Relaxed point defects in Ba2CaMoO6 (Fm-3m)

Each is one defect in a periodic cell, named by the atoms that it adds and removes. Nearby atoms may have rearranged, and its site needn't be the most stable one. Unless it was free, the lattice is the bulk crystal's, which may come from another functional.

O in place of one Ba atom (Ba11Ca6Mo6O37, charge -1, atomic moments summing to 0.8 μB), loosely relaxed in r2SCAN:
60
Lattice="8.3906 4.1953 -4.1953 4.1953 -8.3906 -4.1953 -4.1953 -4.1953 -8.3906" pbc="T T T"
Ba 6.234 -6.22 -14.702
O 6.505 -8.394 -12.896
O 4.2 -6.12 -12.675
Ca 0.078 -12.481 -12.6
O 1.864 -8.32 -12.562
Mo 4.193 -4.178 -12.599
Ca 4.156 -8.452 -12.522
O 6.121 -4.202 -12.454
O 4.201 -2.251 -12.474
O 8.282 -6.547 -12.297
O 1.067 -11.299 -10.685
O -0.215 -8.472 -10.719
O 4.048 -4.286 -10.692
Ba 6.366 -2.155 -10.552
Ba 2.068 -6.313 -10.459
Ba 2.061 -2.14 -10.487
Ba 6.221 -6.207 -10.392
O 4.428 -8.263 -10.269
O 0.231 -4.166 -10.329
O 8.544 -4.088 -10.304
O 4.537 0.209 -10.289
O -1.871 -4.294 -8.671
O 4.203 -1.828 -8.693
Ca 0.067 -8.475 -8.46
O 0.025 -6.171 -8.523
O 8.427 -6.088 -8.514
O 6.485 -4.156 -8.525
Mo 4.201 -8.375 -8.388
O 2.326 -8.274 -8.44
Mo -0.023 -4.211 -8.403
Mo 8.417 -4.17 -8.383
Ca 4.181 -4.139 -8.392
O 0.063 -2.328 -8.39
Ca 8.276 0.055 -8.429
O 4.246 -6.414 -8.288
O 1.933 -4.237 -8.279
O 8.374 -2.254 -8.285
O 10.331 -4.159 -8.2
Mo 4.131 -0.018 -8.109
O 5.998 -0.025 -7.984
O -0.102 -4.375 -6.516
O 8.245 -4.288 -6.472
O 4.068 -8.415 -6.432
O 3.795 -0.262 -6.363
Ba 2.096 -6.253 -6.349
Ba 6.255 -6.282 -6.273
Ba 6.381 2.213 -6.28
O 4.239 -3.927 -6.151
Ba 1.931 -2.243 -6.221
Ba 6.323 -2.173 -6.211
O 8.541 0.089 -6.115
O 4.085 -6.032 -4.507
O 6.482 0.029 -4.397
O 2.199 -4.15 -4.334
Mo 4.174 -4.186 -4.197
O 0.066 -1.868 -4.168
O 4.148 -2.246 -4.073
Ca 4.185 0.007 -4.139
O 1.929 0.088 -3.966
Ba 2.117 -2.104 -2.145

O in place of one Ba atom (Ba11Ca6Mo6O37, charge -3, atomic moments summing to 0.9 μB), loosely relaxed in r2SCAN:
60
Lattice="8.3906 4.1953 -4.1953 4.1953 -8.3906 -4.1953 -4.1953 -4.1953 -8.3906" pbc="T T T"
Ca 8.467 -8.288 -16.591
Ba 6.116 -6.208 -14.713
O 8.519 -7.142 -14.246
O 6.464 -8.354 -12.698
O 1.878 -8.256 -12.701
O 6.143 -4.171 -12.657
O 4.201 -2.267 -12.74
O 4.226 -6.101 -12.582
Mo 4.21 -4.15 -12.617
Ca 4.146 -8.419 -12.538
O 8.364 -6.436 -12.109
O -0.047 -8.248 -10.73
O 4.263 -4.128 -10.714
Ba 2.074 -6.295 -10.491
Ba 6.311 -6.335 -10.482
Ba 6.432 -2.152 -10.537
Ba 2.034 -2.143 -10.474
O 0.007 -4.269 -10.363
O 4.292 -8.278 -10.254
O 8.482 -4.121 -10.306
O 4.242 -0.84 -10.295
Ca 0.075 -8.484 -8.483
O -1.871 -4.301 -8.456
O 1.949 -4.258 -8.542
O 0.068 -2.317 -8.508
Mo 4.22 0.061 -8.514
Mo 4.201 -8.358 -8.356
O 0.048 -6.169 -8.443
O 8.472 -6.072 -8.4
Mo 0.006 -4.203 -8.409
O 6.506 -4.194 -8.445
Mo 8.426 -4.159 -8.395
Ca 4.209 -4.135 -8.423
O 8.383 -2.229 -8.397
O 2.325 -8.282 -8.3
O 4.231 -6.4 -8.326
O 10.347 -4.117 -8.305
O 6.088 -0.064 -8.314
O 4.132 -1.925 -8.144
O 0.136 -4.291 -6.538
O 8.356 -4.166 -6.469
O 4.125 -0.029 -6.455
O 4.242 -8.293 -6.4
Ba 2.163 -6.255 -6.322
Ba 6.243 -6.28 -6.286
Ba 2.177 -2.039 -6.32
Ba 6.185 -2.032 -6.33
Ba 6.291 2.104 -6.315
O 4.12 -4.132 -6.167
O 8.348 -0.035 -6.16
O 4.147 -6.042 -4.353
Ca -0.049 -4.098 -4.282
O 4.121 -2.222 -4.286
O 2.233 -4.151 -4.218
Mo 4.188 -4.185 -4.206
Ca 4.197 0.025 -4.239
O 6.485 0.002 -4.175
O 0.095 -1.842 -4.058
O 1.95 0.127 -4.116
Ba 2.136 -2.049 -2.126

O in place of one Ba atom (Ba11Ca6Mo6O37, charge +1, atomic moments summing to 0.9 μB), loosely relaxed in r2SCAN:
60
Lattice="8.3906 4.1953 -4.1953 4.1953 -8.3906 -4.1953 -4.1953 -4.1953 -8.3906" pbc="T T T"
Ba 6.172 -6.331 -14.733
O 8.779 -6.314 -13.135
O 6.157 -4.304 -12.725
O 4.137 -6.116 -12.577
Mo 4.236 -4.193 -12.618
O 4.278 -2.28 -12.637
Ca 0.073 -12.523 -12.522
Ca 4.145 -8.425 -12.535
O 6.538 -8.105 -12.531
Ca 8.401 -4.102 -12.477
O 4.319 -4.135 -10.696
Ba 2.051 -2.192 -10.573
Ba 6.381 -2.066 -10.577
O 0.407 -8.906 -10.507
Ba 2.136 -6.279 -10.472
Ba 6.244 -6.31 -10.411
O -0.039 -4.158 -10.363
O 4.18 -8.287 -10.261
O 8.313 -4.264 -10.294
O 0.804 -10.187 -10.209
O 4.077 -0.251 -10.25
O 1.96 -4.339 -8.58
O -0.029 -6.147 -8.5
Mo 4.177 -8.398 -8.372
O -1.839 -4.206 -8.374
Mo 0.031 -4.168 -8.423
Ca 4.204 -4.233 -8.442
Mo 8.403 -4.218 -8.368
O 10.324 -4.236 -8.436
O 0.213 -2.289 -8.448
O 8.465 -2.276 -8.42
O 6.054 -0.268 -8.416
Mo 4.184 -0.24 -8.395
O 4.323 -6.453 -8.294
O 8.36 -6.117 -8.328
O 6.482 -4.105 -8.286
O 2.303 -8.274 -8.22
O 3.946 -1.978 -8.091
O 4.288 0.422 -6.602
O 0.227 -4.296 -6.524
O 4.331 -8.385 -6.433
O 8.468 -4.163 -6.448
Ba 6.349 -6.401 -6.32
Ba 2.092 -6.331 -6.342
Ba 1.832 -2.071 -6.26
Ba 6.444 -2.108 -6.301
Ba 6.411 2.14 -6.259
O 3.906 -3.977 -6.189
O 8.322 -0.034 -6.145
O 6.049 -4.211 -4.476
O 4.079 -6.061 -4.394
Mo 4.186 -4.211 -4.448
Ca -0.037 -4.161 -4.253
O 1.962 -0.065 -4.279
Ca 4.211 -0.048 -4.261
O 6.496 0.032 -4.174
O 0.012 -1.893 -4.127
O 2.349 -4.149 -3.901
O 4.276 -2.383 -3.88
Ba 2.088 -2.019 -2.114

O in place of one Ca atom (Ba12Ca5Mo6O37, charge +2), loosely relaxed in r2SCAN:
60
Lattice="8.3906 4.1953 -4.1953 4.1953 -8.3906 -4.1953 -4.1953 -4.1953 -8.3906" pbc="T T T"
Ba 6.421 -6.418 -14.814
Ca 4.202 -8.536 -12.665
O 4.277 -1.772 -12.667
O 1.929 -8.318 -12.607
Mo 4.238 -4.439 -12.611
O 6.07 -4.105 -12.597
O 6.448 -8.495 -12.507
O 8.301 -6.461 -12.543
O 4.208 -6.214 -12.547
O 4.216 -4.034 -10.758
O 0.052 -8.353 -10.655
Ba 2.271 -1.917 -10.657
Ba 1.896 -10.651 -10.615
Ba 1.974 -6.368 -10.603
Ba 6.478 -6.301 -10.48
Ba 6.283 -2.089 -10.491
O 4.088 -8.347 -10.387
O 8.336 -4.159 -10.32
O -0.077 -4.216 -10.24
O 4.157 0.02 -10.223
Mo 4.179 -8.411 -8.617
Ca 0.018 -8.386 -8.385
O -0.043 -6.058 -8.406
O 8.383 -6.106 -8.391
O -2.45 -4.279 -8.447
Mo 0.219 -4.208 -8.388
Ca 4.255 -4.236 -8.437
O 6.456 -4.222 -8.386
Mo 8.399 -4.181 -8.401
O 10.255 -4.167 -8.407
O 1.988 -4.1 -8.351
O -0.295 -2.404 -8.387
O 8.353 -2.245 -8.374
Mo 4.201 -0.012 -8.372
O 4.251 -1.936 -8.347
O 6.103 0.067 -8.323
O 2.348 -8.395 -8.175
O 4.169 -6.562 -8.202
O -0.198 -4.209 -6.552
O 8.384 -4.178 -6.478
Ba 6.254 -2.16 -6.383
O 4.161 0.014 -6.413
Ba 6.268 -6.317 -6.302
Ba 2.3 -2.081 -6.256
Ba 6.301 2.112 -6.262
Ba 2.218 -6.441 -6.125
O 4.187 -4.146 -6.131
O 8.398 0.079 -6.054
O 4.297 -8.479 -5.946
O 4.185 -6.04 -4.186
Ca -0.007 -4.175 -4.216
Mo 4.21 -4.203 -4.226
O 2.277 -4.129 -4.201
O 4.214 -2.22 -4.163
O 1.848 0.02 -4.16
Ca 4.231 0.033 -4.157
O 6.575 0.14 -4.174
O 0.015 -1.849 -4.101
Ba 2.139 -2.144 -2.136
O 0.335 -0.343 -0.332

O in place of one Ca atom (Ba12Ca5Mo6O37, charge -2), loosely relaxed in r2SCAN:
60
Lattice="8.3906 4.1953 -4.1953 4.1953 -8.3906 -4.1953 -4.1953 -4.1953 -8.3906" pbc="T T T"
Ba 6.477 -6.148 -14.551
O 6.522 -8.515 -12.713
O 4.303 -2.381 -12.655
Ca 4.208 -8.415 -12.647
O 4.392 -6.155 -12.587
Mo 4.245 -4.211 -12.579
O 8.328 -6.456 -12.536
O 1.937 -8.135 -12.415
O 6.197 -4.178 -12.398
O 4.047 -4.207 -10.68
Ba 6.242 -1.962 -10.656
Ba 2.329 -1.857 -10.719
Ba 2.107 -10.56 -10.555
O -0.099 -8.271 -10.618
Ba 6.288 -6.423 -10.6
Ba 2.086 -6.27 -10.464
O 4.363 -8.431 -10.368
O 0.146 -4.246 -10.308
O 8.634 -4.18 -10.222
O 4.377 0.03 -10.243
O 6.34 -4.576 -8.683
O 11.1 -4.461 -8.671
O 2.329 -8.638 -8.512
O -1.817 -4.363 -8.502
Mo 4.23 -8.411 -8.428
O 3.948 -6.503 -8.437
Mo 0.053 -4.186 -8.382
Ca 4.14 -4.207 -8.386
Mo 8.099 -4.218 -8.396
O -0.185 -2.265 -8.414
O 7.927 -2.328 -8.431
O 4.421 -1.92 -8.366
Mo 4.273 -0.006 -8.393
Ca 0.078 -8.36 -8.319
O 0.256 -6.102 -8.299
O 8.667 -6.036 -8.348
O 1.934 -3.939 -8.278
O 6.168 0.159 -8.248
O 10.08 -3.73 -7.914
O 4.291 -8.415 -6.586
O 7.946 -4.22 -6.507
O -0.107 -4.148 -6.455
O 4.122 -0.008 -6.455
Ba 2.115 -2.092 -6.29
Ba 6.385 2.11 -6.284
Ba 6.273 -2.041 -6.227
Ba 6.209 -6.46 -6.146
O 4.372 -4.189 -6.097
O 8.579 -0.089 -6.123
Ba 2.322 -6.52 -6.04
O 2.318 -4.368 -4.287
O 6.521 -0.102 -4.334
Ca 0.045 -4.248 -4.202
Mo 4.235 -4.161 -4.167
O 4.027 -2.228 -4.233
O 0.24 -1.947 -4.222
Ca 4.227 0.058 -4.179
O 1.968 0.241 -4.207
O 4.416 -6.01 -4.111
Ba 2.061 -2.028 -2.054

O in place of one Ca atom (Ba12Ca5Mo6O37, charge -1, atomic moments summing to 0.9 μB), loosely relaxed in r2SCAN:
60
Lattice="8.3906 4.1953 -4.1953 4.1953 -8.3906 -4.1953 -4.1953 -4.1953 -8.3906" pbc="T T T"
Ba 6.436 -6.155 -14.551
O 6.5 -8.533 -12.675
Ca 4.199 -8.408 -12.634
O 4.367 -6.146 -12.601
Mo 4.214 -4.196 -12.569
O 4.203 -2.363 -12.595
O 1.928 -8.191 -12.472
O 8.314 -6.46 -12.529
O 6.168 -4.135 -12.4
O 4.054 -4.223 -10.661
O -0.108 -8.273 -10.627
Ba 6.245 -6.423 -10.594
Ba 6.184 -1.944 -10.642
Ba 2.082 -10.549 -10.543
Ba 2.097 -6.303 -10.495
Ba 2.184 -2.069 -10.493
O 4.339 -8.421 -10.355
O 0.176 -4.214 -10.308
O 8.737 -4.187 -10.225
O 4.321 0.032 -10.242
O 6.406 -4.497 -8.665
O 2.306 -8.599 -8.553
O 11.308 -4.427 -8.618
O -1.826 -4.36 -8.51
Mo 4.2 -8.403 -8.412
O 3.983 -6.479 -8.436
O 8.738 -6.038 -8.374
Mo 0.028 -4.192 -8.386
Ca 4.166 -4.205 -8.383
Mo 8.17 -4.234 -8.422
O -0.155 -2.272 -8.427
O 8.158 -2.344 -8.424
O 4.4 -1.929 -8.388
Mo 4.242 -0.006 -8.405
Ca 0.056 -8.369 -8.325
O 0.254 -6.103 -8.312
O 1.944 -3.965 -8.273
O 6.156 0.118 -8.272
O 10.31 -3.786 -7.984
O 4.168 -8.382 -6.567
O -0.085 -4.163 -6.464
O 8.169 -4.218 -6.54
O 4.123 -0.005 -6.457
Ba 2.123 -2.08 -6.269
Ba 6.39 2.08 -6.314
Ba 2.204 -6.304 -6.24
Ba 6.259 -2.049 -6.229
Ba 6.147 -6.465 -6.123
O 4.35 -4.215 -6.109
O 8.558 -0.041 -6.114
O 2.297 -4.329 -4.308
O 6.505 -0.132 -4.32
Ca 0.034 -4.231 -4.198
Mo 4.211 -4.176 -4.168
O 4.047 -2.237 -4.22
O 0.199 -1.934 -4.207
Ca 4.213 0.046 -4.187
O 1.941 0.219 -4.152
O 4.356 -6.02 -4.099
Ba 2.043 -2.038 -2.064

O in place of one Mo atom (Ba12Ca6Mo5O37, charge -2, atomic moments summing to 1.8 μB), loosely relaxed in r2SCAN:
60
Lattice="8.3906 4.1953 -4.1953 4.1953 -8.3906 -4.1953 -4.1953 -4.1953 -8.3906" pbc="T T T"
Ca 8.39 -8.382 -16.75
Ba 6.307 -6.298 -14.695
Ca 4.172 -8.411 -12.629
O 6.477 -8.37 -12.598
O 1.911 -8.339 -12.636
O 8.449 -6.461 -12.603
O 4.225 -6.122 -12.568
Mo 4.22 -4.203 -12.581
Ca 8.334 -4.19 -12.584
O 4.186 -2.278 -12.609
O 6.119 -4.184 -12.538
O 0.042 -8.441 -10.66
O 4.154 -4.15 -10.667
Ba 2.194 -10.457 -10.46
Ba 2.097 -2.087 -10.478
Ba 6.289 -2.077 -10.504
O 4.029 -8.394 -10.439
Ba 2.186 -6.34 -10.44
Ba 6.096 -6.487 -10.29
O 0.059 -4.174 -10.302
O 8.508 -4.184 -10.309
O 4.214 0.026 -10.316
O 6.481 -4.187 -8.467
O 4.216 -1.88 -8.458
O 2.208 -8.401 -8.382
O 3.583 -8.392 -8.361
O 4.188 -6.226 -8.359
O 0.074 -6.124 -8.399
O 8.439 -6.119 -8.396
O -1.916 -4.253 -8.447
Mo 0.013 -4.199 -8.403
Mo 8.398 -4.23 -8.413
O 1.916 -4.147 -8.365
Ca 4.175 -4.077 -8.372
O -0.021 -2.288 -8.365
O 8.395 -2.307 -8.37
Ca 8.399 -0.104 -8.397
Mo 4.203 0.03 -8.375
O 6.127 -0.03 -8.385
O 10.313 -4.185 -8.257
O -0.049 -4.247 -6.476
O 8.314 -4.212 -6.481
O 4.22 -0.017 -6.487
O 3.986 -8.386 -6.359
Ba 6.163 -6.433 -6.441
Ba 2.184 -6.281 -6.336
Ba 6.31 -2.128 -6.285
Ba 6.387 2.112 -6.346
O 4.181 -4.115 -6.109
Ba 1.931 -1.939 -6.109
O 8.424 -0.057 -6.107
O 4.254 -6.116 -4.231
O 2.288 -4.264 -4.176
Mo 4.21 -4.189 -4.192
O 0.02 -2.154 -4.172
O 2.107 0.015 -4.173
Ca 4.265 -0.011 -4.193
O 6.502 -0.028 -4.229
O 4.176 -2.283 -4.136
Ba 1.98 -1.935 -2.269

O in place of one Mo atom (Ba12Ca6Mo5O37, charge -4, atomic moments summing to 1.8 μB), loosely relaxed in r2SCAN:
60
Lattice="8.3906 4.1953 -4.1953 4.1953 -8.3906 -4.1953 -4.1953 -4.1953 -8.3906" pbc="T T T"
Ba 6.319 -6.285 -14.703
O 1.911 -8.357 -12.662
Ca 4.174 -8.424 -12.707
O 6.483 -8.331 -12.626
O 8.5 -6.457 -12.602
O 4.189 -6.117 -12.607
Mo 4.221 -4.204 -12.578
Ca 8.313 -4.19 -12.585
O 4.208 -2.284 -12.557
O 6.12 -4.217 -12.53
Ca 4.218 0.018 -12.478
O 4.154 -4.166 -10.665
O 0.075 -8.405 -10.641
O 4.086 -8.413 -10.594
Ba 2.109 -2.098 -10.457
Ba 6.313 -2.073 -10.492
Ba 2.273 -10.412 -10.439
Ba 2.24 -6.383 -10.402
O 0.057 -4.249 -10.31
O 8.531 -4.193 -10.322
O 4.237 0.016 -10.274
Ba 5.979 -6.557 -10.226
O 6.482 -4.188 -8.484
O -0.057 -2.299 -8.455
O 2.154 -8.4 -8.395
O 3.532 -8.398 -8.385
O 4.067 -6.186 -8.38
O 0.107 -6.137 -8.361
O 8.446 -6.116 -8.357
O -1.899 -4.278 -8.393
Mo 0.023 -4.212 -8.413
Mo 8.406 -4.241 -8.431
O 1.908 -4.083 -8.385
Ca 4.174 -4.076 -8.357
O 8.396 -2.312 -8.418
O 4.156 -1.875 -8.446
O 6.124 -0.121 -8.363
Ca 8.416 -0.109 -8.409
Mo 4.212 0.041 -8.345
O 10.316 -4.19 -8.236
Ba 6.034 -6.521 -6.504
O -0.014 -4.222 -6.487
O 8.314 -4.132 -6.518
O 4.221 -0.018 -6.471
Ba 2.273 -6.339 -6.37
Ba 6.509 2.185 -6.384
Ba 6.304 -2.128 -6.293
O 4.076 -8.382 -6.195
O 4.178 -4.149 -6.093
Ba 1.838 -1.887 -6.06
O 8.438 -0.038 -6.106
O 4.218 -6.098 -4.155
Mo 4.22 -4.173 -4.177
O 4.216 -2.275 -4.159
O -0.101 -2.197 -4.195
O 2.142 0.015 -4.193
Ca 4.281 -0.007 -4.189
O 6.514 0.004 -4.234
O 2.299 -4.224 -4.142
Ba 1.873 -1.85 -2.345

O in place of one Mo atom (Ba12Ca6Mo5O37, charge -1, atomic moments summing to 0.8 μB), loosely relaxed in r2SCAN:
60
Lattice="8.3906 4.1953 -4.1953 4.1953 -8.3906 -4.1953 -4.1953 -4.1953 -8.3906" pbc="T T T"
Ba 6.304 -6.287 -14.684
O 1.915 -8.357 -12.608
Ca 4.181 -8.406 -12.643
O 6.474 -8.351 -12.598
O 8.469 -6.463 -12.594
O 4.202 -6.117 -12.591
Mo 4.221 -4.2 -12.581
O 6.123 -4.197 -12.561
Ca 8.344 -4.194 -12.584
O 4.192 -2.282 -12.571
Ca 4.199 0.007 -12.535
O 0.045 -8.395 -10.651
O 4.179 -4.192 -10.665
Ba 2.183 -10.47 -10.488
Ba 2.173 -6.323 -10.458
Ba 2.097 -2.09 -10.458
Ba 6.303 -2.095 -10.491
O 4.138 -8.394 -10.445
Ba 6.159 -6.395 -10.386
O -0.004 -4.207 -10.319
O 8.489 -4.186 -10.317
O 4.214 0 -10.298
O 6.474 -4.202 -8.452
O 2.269 -8.403 -8.388
O 3.633 -8.418 -8.366
O 4.127 -6.336 -8.387
O 0.066 -6.129 -8.385
O 8.415 -6.118 -8.388
O -1.915 -4.242 -8.4
Mo 0.01 -4.208 -8.407
Mo 8.394 -4.216 -8.407
O 1.915 -4.149 -8.4
Ca 4.182 -4.139 -8.375
O -0.022 -2.286 -8.41
O 8.389 -2.288 -8.389
O 4.169 -1.906 -8.404
O 6.118 -0.071 -8.376
Ca 8.395 -0.051 -8.398
Mo 4.199 0.016 -8.37
O 10.313 -4.189 -8.3
O -0.018 -4.205 -6.479
O 8.341 -4.186 -6.485
O 4.201 -0.003 -6.469
Ba 6.162 -6.382 -6.377
O 4.096 -8.399 -6.334
Ba 2.183 -6.293 -6.311
Ba 6.293 -2.127 -6.302
Ba 6.379 2.117 -6.315
Ba 1.966 -2.012 -6.202
O 4.195 -4.177 -6.104
O 8.409 -0.014 -6.109
O 4.197 -6.106 -4.185
O 2.281 -4.203 -4.168
Mo 4.205 -4.177 -4.182
O 4.171 -2.266 -4.185
O -0.09 -2.056 -4.187
O 2.064 0.024 -4.208
Ca 4.275 0 -4.196
O 6.488 -0.012 -4.207
Ba 1.977 -1.993 -2.203

O in place of one Mo atom (Ba12Ca6Mo5O37, charge -3, atomic moments summing to 0.9 μB), loosely relaxed in r2SCAN:
60
Lattice="8.3906 4.1953 -4.1953 4.1953 -8.3906 -4.1953 -4.1953 -4.1953 -8.3906" pbc="T T T"
Ba 6.363 -6.262 -14.711
O 6.498 -8.397 -12.856
Ca 4.194 -8.427 -12.707
O 4.259 -6.125 -12.722
Ca 0.015 -12.559 -12.558
Mo 4.234 -4.227 -12.602
O 1.917 -8.324 -12.529
O 8.434 -6.473 -12.453
Ca 8.35 -4.192 -12.546
O 4.157 -2.267 -12.531
O 6.123 -4.162 -12.375
O 3.959 -4.265 -10.712
O -0.009 -8.55 -10.637
O 4.193 -8.388 -10.566
Ba 6.287 -2.062 -10.551
Ba 2.108 -2.093 -10.534
Ba 2.295 -10.365 -10.388
Ba 2.284 -6.462 -10.371
O 0.329 -4.147 -10.308
O 8.565 -3.972 -10.295
O 4.446 0.235 -10.338
Ba 5.993 -6.571 -10.177
O -1.915 -4.342 -8.678
O 4.229 -1.858 -8.732
O 8.506 -6.117 -8.606
O 6.475 -4.183 -8.611
O 0.159 -6.114 -8.477
Mo 0.012 -4.18 -8.446
Mo 8.395 -4.232 -8.44
Ca 4.149 -4.044 -8.382
O -0.211 -2.306 -8.408
Ca 8.391 -0.118 -8.401
Mo 4.195 0.019 -8.405
O 4.036 -6.154 -8.272
O 2.252 -8.428 -8.193
O 10.319 -4.17 -8.158
O 8.399 -2.325 -8.161
O 6.108 -0.094 -8.186
O 1.868 -3.949 -8.124
O 3.655 -8.415 -7.868
Ba 6.139 -6.394 -6.474
O 8.133 -4.434 -6.548
O -0.223 -4.307 -6.5
O 4.016 -0.195 -6.531
O 3.783 -8.417 -6.432
Ba 2.144 -6.154 -6.368
Ba 6.348 1.992 -6.354
Ba 6.327 -2.15 -6.298
O 4.306 -3.982 -6.097
O 8.635 0.044 -6.106
Ba 1.815 -1.878 -6.029
O 6.529 -0.051 -4.483
O 4.245 -6.102 -4.368
O 2.303 -4.25 -4.268
Mo 4.235 -4.174 -4.202
O -0.073 -2.194 -4.155
Ca 4.29 -0.033 -4.201
O 4.18 -2.293 -4.017
O 2.164 0.045 -3.98
Ba 1.998 -1.992 -2.311

O in place of one Mo atom (Ba12Ca6Mo5O37, charge +1, atomic moments summing to 0.8 μB), loosely relaxed in r2SCAN:
60
Lattice="8.3906 4.1953 -4.1953 4.1953 -8.3906 -4.1953 -4.1953 -4.1953 -8.3906" pbc="T T T"
Ba 6.29 -6.276 -14.678
O 4.213 -6.074 -12.755
O 6.475 -8.416 -12.571
O 8.399 -6.499 -12.623
Mo 4.22 -4.195 -12.596
Ca 8.38 -4.194 -12.584
O 4.191 -2.256 -12.609
O 1.911 -8.413 -12.522
Ca 4.196 -8.327 -12.52
O 6.137 -4.189 -12.55
O -0.026 -8.389 -10.681
O 4.163 -4.152 -10.703
Ba 1.954 -6.21 -10.566
Ba 2.003 -10.551 -10.523
Ba 6.468 -6.275 -10.502
Ba 2.126 -2.075 -10.469
Ba 6.283 -2.115 -10.494
O 4.171 -7.606 -10.251
O 0.113 -4.067 -10.259
O 8.419 -4.141 -10.287
O 4.223 -0.037 -10.327
O 4.26 -6.691 -9.183
O -1.919 -4.166 -8.483
O 0.006 -6.097 -8.41
O 8.483 -6.097 -8.401
Ca 4.201 -4.275 -8.446
O 6.479 -4.26 -8.393
Mo 0.016 -4.16 -8.353
Mo 8.405 -4.192 -8.357
O 4.178 -1.967 -8.389
Mo 4.201 -0.035 -8.399
O 6.105 -0.039 -8.377
Ca 8.367 0.001 -8.366
O 1.928 -4.242 -8.275
O 10.312 -4.136 -8.336
O 8.374 -2.259 -8.333
O 2.302 -8.578 -8.245
O 0.025 -2.24 -8.209
O 3.708 -8.801 -7.998
O 3.916 -8.567 -6.567
O 4.199 -0.015 -6.479
O -0.089 -4.215 -6.436
O 8.355 -4.228 -6.435
Ba 6.379 -6.346 -6.345
Ba 6.294 -2.13 -6.312
Ba 1.989 -6.254 -6.216
Ba 2.155 -2.04 -6.236
Ba 6.216 1.963 -6.187
O 4.243 -4.333 -6.146
O 8.436 0.121 -6.138
O 4.216 -2.3 -4.279
O 4.154 -6.138 -4.198
Mo 4.202 -4.223 -4.227
O 2.262 -4.139 -4.25
Ca 4.231 0.001 -4.18
O 6.488 -0.024 -4.226
Ca 8.376 4.174 -4.204
O -0.224 -1.824 -4.108
O 2.076 0.078 -4.033
Ba 2.09 -2.073 -2.119

Ba in place of one O atom (Ba13Ca6Mo6O35, charge +2), loosely relaxed in r2SCAN:
60
Lattice="8.3906 4.1953 -4.1953 4.1953 -8.3906 -4.1953 -4.1953 -4.1953 -8.3906" pbc="T T T"
Ba 6.218 -6.221 -14.676
O 6.491 -8.467 -12.655
O 8.26 -6.444 -12.677
Ca 4.227 -8.311 -12.564
O 1.981 -8.229 -12.571
O 4.461 -6.027 -12.62
Mo 4.165 -4.145 -12.582
O 6.092 -3.71 -12.638
O 3.855 -2.213 -12.546
O -0.051 -8.43 -10.728
O 4.26 -4.216 -10.659
Ba 2.108 -6.323 -10.479
Ba 6.317 -6.31 -10.494
Ba 2.18 -2.016 -10.464
Ba 2.102 -10.371 -10.381
O 4.327 -0.106 -10.361
O 4.151 -8.224 -10.27
O 8.296 -4.208 -10.262
O -0.29 -4.07 -10.125
Ba 6.17 -2.344 -9.928
Ba -2.136 -5.397 -8.54
Ca 8.322 -0.083 -8.538
Mo 4.221 -8.401 -8.373
Ca -0.028 -8.322 -8.389
O 0.322 -6.086 -8.433
Ca 4.233 -4.263 -8.353
O 2.085 -4.101 -8.357
Ca 12.243 -4.041 -8.39
O 10.207 -3.873 -8.387
Mo 4.208 0.066 -8.4
O 8.616 -6.119 -8.349
O 6.453 -4.427 -8.326
Mo 8.362 -4.248 -8.339
Mo 0.275 -3.998 -8.338
O 8.129 -2.305 -8.281
O 4.249 -1.915 -8.26
O 6.108 0.105 -8.341
O 2.303 -8.526 -8.238
O 4.129 -6.523 -8.196
O -0.026 -2.16 -8.203
O -0.532 -4.285 -6.663
O 4.172 0.096 -6.464
O 4.438 -8.602 -6.406
Ba 2.048 -6.331 -6.369
O 8.386 -4.257 -6.441
Ba 2.239 -1.936 -6.369
Ba 6.298 -6.241 -6.348
Ba 6.286 2.065 -6.321
Ba 6.292 -2.046 -6.186
O 4.258 -4.257 -6.126
O 8.361 0.043 -6.133
O 0.051 -1.969 -4.411
O 2.286 -4.492 -4.349
Mo 4.312 -4.276 -4.259
O 4.143 -2.307 -4.293
O 1.956 0.014 -4.279
O 4.588 -6.185 -4.213
O 6.47 -0.186 -4.116
Ca 4.215 0.003 -4.127
Ba 2.029 -2.462 -2.85

Ba in place of one O atom (Ba13Ca6Mo6O35, charge +4), relaxed in r2SCAN:
60
Lattice="8.3906 4.1953 -4.1953 4.1953 -8.3906 -4.1953 -4.1953 -4.1953 -8.3906" pbc="T T T"
Ba 6.198 -6.225 -14.65
O 6.506 -8.505 -12.688
O 8.247 -6.456 -12.686
Ca 4.237 -8.381 -12.573
O 1.978 -8.213 -12.588
O 4.457 -6.031 -12.576
Mo 4.178 -4.15 -12.58
O 6.095 -3.675 -12.624
O 3.857 -2.193 -12.588
O -0.041 -8.394 -10.731
O 4.254 -4.172 -10.662
Ba 2.174 -6.389 -10.551
Ba 6.322 -6.312 -10.477
Ba 2.226 -1.972 -10.529
O 4.38 -0.116 -10.387
Ba 2.078 -10.4 -10.349
O 4.177 -8.326 -10.277
O 8.282 -4.201 -10.255
O -0.286 -4.209 -10.147
Ba 6.203 -2.352 -9.884
Ba -2.276 -5.365 -8.465
Ca 8.343 -0.079 -8.501
Mo 4.211 -8.41 -8.367
Ca -0.038 -8.328 -8.383
O 0.326 -6 -8.443
Ca 4.227 -4.271 -8.353
Mo 0.344 -4.066 -8.399
Ca 12.19 -3.978 -8.378
O 10.182 -3.896 -8.399
O 2.075 -3.819 -8.364
Mo 4.215 0.052 -8.39
O 6.104 0.1 -8.357
O 4.07 -6.522 -8.288
O 8.581 -6.127 -8.338
O 6.433 -4.409 -8.31
Mo 8.344 -4.261 -8.324
O -0.257 -2.325 -8.345
O 8.147 -2.307 -8.261
O 2.298 -8.509 -8.248
O 4.27 -1.911 -8.249
O -0.371 -4.31 -6.681
O 4.174 0.112 -6.481
O 4.414 -8.535 -6.391
Ba 6.294 -6.271 -6.375
O 8.383 -4.264 -6.433
Ba 2.053 -6.355 -6.316
Ba 2.27 -1.912 -6.312
Ba 6.3 2.067 -6.319
Ba 6.306 -2.054 -6.197
O 4.225 -4.295 -6.123
O 8.396 0.02 -6.114
O 2.306 -4.451 -4.315
Mo 4.317 -4.277 -4.263
O 4.142 -2.312 -4.307
O 0.049 -1.96 -4.333
O 4.587 -6.157 -4.2
O 1.938 0.035 -4.244
O 6.498 -0.156 -4.129
Ca 4.228 0.001 -4.146
Ba 2.072 -2.439 -2.786
